Relaxed structures from a DFT study of gaseous SiMe2(NMe2); name: (dimethylamido)dimethylsilicon

They can include metastable forms and fragments. An ion may have rearranged or come apart. Learned potentials proposed many of the starting structures.

The neutral form of SiMe2(NMe2) (4 C, 12 H, 1 N and 1 Si atoms, doublet), relaxed in ωB97X-D3(BJ):
18
pbc="F F F"
Si 0.919 0.038 0.432
C 0.528 1.265 1.807
H 1.458 1.769 2.117
H -0.178 2.035 1.452
H 0.101 0.787 2.701
C 1.839 0.927 -0.951
H 1.191 1.683 -1.426
H 2.716 1.443 -0.528
H 2.206 0.243 -1.731
C -1.669 -0.964 0.669
N -0.574 -0.58 -0.202
C -0.637 -1.233 -1.496
H -2.639 -0.696 0.211
H -1.683 -2.053 0.87
H -1.599 -0.442 1.634
H 0.197 -0.911 -2.135
H -1.578 -0.973 -2.014
H -0.597 -2.337 -1.41

The cation of SiMe2(NMe2) (4 C, 12 H, 1 N and 1 Si atoms, charge +1, singlet), relaxed in ωB97X-D3(BJ):
18
pbc="F F F"
Si 0.532 0.577 0.18
C 0.433 1.378 1.824
H 1.243 2.114 1.94
H -0.532 1.898 1.945
H 0.517 0.632 2.631
C 1.791 1.029 -1.07
H 1.314 1.349 -2.011
H 2.421 1.851 -0.698
H 2.44 0.167 -1.297
C -1.616 -1.048 0.732
N -0.559 -0.604 -0.189
C -0.573 -1.32 -1.474
H -2.602 -0.888 0.271
H -1.494 -2.12 0.949
H -1.574 -0.49 1.676
H 0.23 -0.963 -2.131
H -1.538 -1.163 -1.978
H -0.433 -2.398 -1.3

The anion of SiMe2(NMe2) (4 C, 12 H, 1 N and 1 Si atoms, charge -1, singlet), relaxed in ωB97X-D3(BJ):
18
pbc="F F F"
Si -1.275 0.028 -0.278
C -0.821 -0.963 -1.888
H -0.999 -2.044 -1.748
H 0.228 -0.829 -2.222
H -1.474 -0.624 -2.714
C -0.576 1.754 -0.875
H -1.251 2.175 -1.643
H 0.438 1.697 -1.319
H -0.543 2.481 -0.042
C 1.45 -0.346 0.498
N 0.064 -0.547 0.825
C -0.15 -0.488 2.247
H 1.841 0.649 0.824
H 1.608 -0.415 -0.59
H 2.101 -1.111 0.976
H -1.222 -0.621 2.464
H 0.163 0.484 2.704
H 0.417 -1.281 2.783
